Relaxed surfaces of CoPdPt2 (P4/mmm)

Miller indices refer to the conventional cell with roughly a = 3.9 Å, c = 3.9 Å. A slab's termination, or an adsorbate's site, needn't be the most stable one. Unless it was free, the lattice is the bulk crystal's, which may come from another functional.

A (111) slab (10 Co, 10 Pd and 20 Pt atoms), relaxed in r2SCAN:
40
Lattice="5.4588 0 0 0 9.4643 0 0 0 23.1986" pbc="T T F"
Pd 0 1.569 7.096
Pd 2.729 6.302 7.096
Co 2.729 1.596 7.209
Pt 1.386 3.949 7.165
Pt 4.072 3.949 7.165
Co 0 6.328 7.209
Pt 1.343 8.682 7.165
Pt 4.116 8.682 7.165
Co 2.729 4.713 9.322
Co 0 9.445 9.322
Pt 1.353 2.358 9.396
Pt 4.105 2.358 9.396
Pd 0 4.728 9.39
Pt 1.376 7.09 9.396
Pt 4.083 7.09 9.396
Pd 2.729 9.46 9.39
Pt 1.365 0.801 11.599
Pt 4.094 0.801 11.599
Co 0 3.167 11.599
Pd 2.729 3.167 11.599
Pt 1.365 5.533 11.599
Pt 4.094 5.533 11.599
Pd 0 7.899 11.599
Co 2.729 7.899 11.599
Pd 0 1.607 13.808
Pt 1.353 3.976 13.803
Pt 4.105 3.976 13.803
Pd 2.729 6.339 13.808
Pt 1.376 8.708 13.803
Pt 4.083 8.708 13.803
Co 2.729 1.622 13.876
Co 0 6.354 13.876
Co 0 0.006 15.99
Pt 1.386 2.385 16.033
Pt 4.072 2.385 16.033
Co 2.729 4.739 15.99
Pt 1.343 7.117 16.033
Pt 4.116 7.117 16.033
Pd 2.729 0.033 16.102
Pd 0 4.765 16.102

A (001) slab (6 Co, 6 Pd and 12 Pt atoms), relaxed in r2SCAN with the first 8 atoms held:
24
Lattice="5.4588 0 0 0 5.4588 0 0 0 23.9443" pbc="T T F"
Co 0 0 11.006
Pd 2.729 0 11.006
Pd 0 2.729 11.006
Co 2.729 2.729 11.006
Pt 1.365 1.365 12.939
Pt 4.094 1.365 12.939
Pt 1.365 4.094 12.939
Pt 4.094 4.094 12.939
Pd 2.729 0 7.061
Pd 0 2.729 7.061
Co 0 0 7.33
Co 2.729 2.729 7.33
Pt 1.365 1.365 9.051
Pt 4.094 1.365 9.051
Pt 1.365 4.094 9.051
Pt 4.094 4.094 9.051
Co 0 0 14.936
Pd 2.729 0 14.861
Pd 0 2.729 14.861
Co 2.729 2.729 14.936
Pt 1.365 1.365 16.749
Pt 4.094 1.365 16.749
Pt 1.365 4.094 16.749
Pt 4.094 4.094 16.749

A (212) slab (16 Co, 16 Pd and 32 Pt atoms), relaxed in r2SCAN with the first 24 atoms held:
64
Lattice="8.6337 0 0 3.4617 10.3628 0 0 0 23.9363" pbc="T T F"
Pt 2.586 2.007 10.359
Co 3.451 4.598 10.359
Pt 4.317 7.189 10.359
Co 5.182 9.78 10.359
Pd 8.629 1.431 11.003
Pt 9.494 4.022 11.003
Pd 10.359 6.612 11.003
Pt 11.225 9.203 11.003
Pt 6.037 0.854 11.646
Co 6.903 3.445 11.646
Pt 7.768 6.036 11.646
Co 8.634 8.627 11.646
Pd 3.446 0.278 12.29
Pt 4.312 2.869 12.29
Pd 5.177 5.459 12.29
Pt 6.043 8.05 12.29
Co 1.721 2.292 12.934
Pt 2.586 4.883 12.934
Co 3.451 7.474 12.934
Pt 4.317 10.064 12.934
Pt 7.763 1.716 13.578
Pd 8.629 4.306 13.578
Pt 9.494 6.897 13.578
Pd 10.359 9.488 13.578
Pd 6.855 4.906 7.17
Pd 8.585 10.088 7.17
Pt 5.939 2.267 7.261
Pt 7.67 7.449 7.261
Pt 4.283 4.325 7.845
Pt 6.014 9.506 7.845
Co 3.465 1.692 7.865
Co 5.196 6.874 7.865
Pt 0.904 1.097 8.429
Pd 1.752 3.723 8.361
Pt 2.635 6.278 8.429
Pd 3.483 8.904 8.361
Co 6.958 0.563 8.99
Pt 7.827 3.13 9.011
Co 8.689 5.745 8.99
Pt 9.558 8.311 9.011
Pt 6.1 5.16 9.748
Pt 7.831 10.341 9.748
Pd 5.213 2.588 9.771
Pd 6.944 7.769 9.771
Co 5.162 1.121 14.226
Pt 6.01 3.706 14.191
Co 6.893 6.302 14.226
Pt 7.741 8.888 14.191
Pt 2.478 0.566 14.948
Pt 4.209 5.748 14.948
Pd 3.369 3.178 14.95
Pd 5.1 8.359 14.95
Co 8.607 -0.001 15.48
Pt 9.478 2.584 15.523
Co 10.338 5.181 15.48
Pt 11.209 7.766 15.523
Pt 7.793 4.593 16.124
Pt 9.524 9.774 16.124
Pd 6.938 1.974 16.196
Pd 8.669 7.155 16.196
Pt 4.375 1.368 16.622
Co 5.281 4.036 16.605
Pt 6.106 6.549 16.622
Co 7.012 9.218 16.605

A (221) slab (16 Co, 16 Pd and 32 Pt atoms), relaxed in r2SCAN:
64
Lattice="5.4588 0 0 0 16.3981 0 0 0 24.5749" pbc="T T F"
Pd 2.729 16.29 7.247
Co 0 16.22 7.404
Pt 1.319 5.791 7.856
Pt 4.14 5.791 7.856
Pt 1.396 14.047 7.872
Pt 4.062 14.047 7.872
Pd 2.729 3.543 8.35
Pd 0 11.815 8.395
Co 0 3.623 8.491
Co 2.729 11.84 8.517
Pt 1.356 1.374 9.019
Pt 4.103 1.374 9.019
Pt 1.347 9.621 9.066
Pt 4.112 9.621 9.066
Co 0 7.315 9.576
Pd 2.729 7.333 9.596
Co 2.729 15.446 9.708
Pd 0 15.472 9.809
Pt 1.377 4.998 10.361
Pt 4.082 4.998 10.361
Pt 1.351 13.176 10.443
Pt 4.108 13.176 10.443
Pd 0 2.698 10.999
Co 2.729 2.705 10.966
Co 0 10.907 10.964
Pd 2.729 10.919 11.064
Pt 1.365 8.628 11.592
Pt 4.093 8.628 11.592
Pt 1.361 0.456 11.688
Pt 4.098 0.456 11.688
Co 2.729 6.393 12.221
Pd 0 6.375 12.263
Pd 2.729 14.588 12.312
Co 0 14.569 12.354
Pt 1.368 4.109 12.888
Pt 4.09 4.109 12.888
Pt 1.364 12.334 12.983
Pt 4.095 12.334 12.983
Pd 0 10.043 13.51
Co 0 1.859 13.609
Pd 2.729 1.867 13.576
Co 2.729 10.055 13.611
Pt 1.378 7.786 14.132
Pt 4.08 7.786 14.132
Pt 1.353 15.964 14.214
Pt 4.106 15.964 14.214
Pd 2.729 5.491 14.766
Co 0 5.517 14.867
Pd 0 13.629 14.979
Co 2.729 13.647 14.999
Pt 1.382 11.341 15.508
Pt 4.077 11.341 15.508
Pt 1.373 3.191 15.557
Pt 4.085 3.191 15.557
Co 2.729 0.942 16.085
Co 0 9.122 16.058
Pd 0 1.021 16.225
Pd 2.729 9.148 16.18
Pt 1.333 6.915 16.703
Pt 4.126 6.915 16.703
Pt 1.41 15.171 16.719
Pt 4.049 15.171 16.719
Co 2.729 4.744 17.172
Pd 0 4.673 17.328
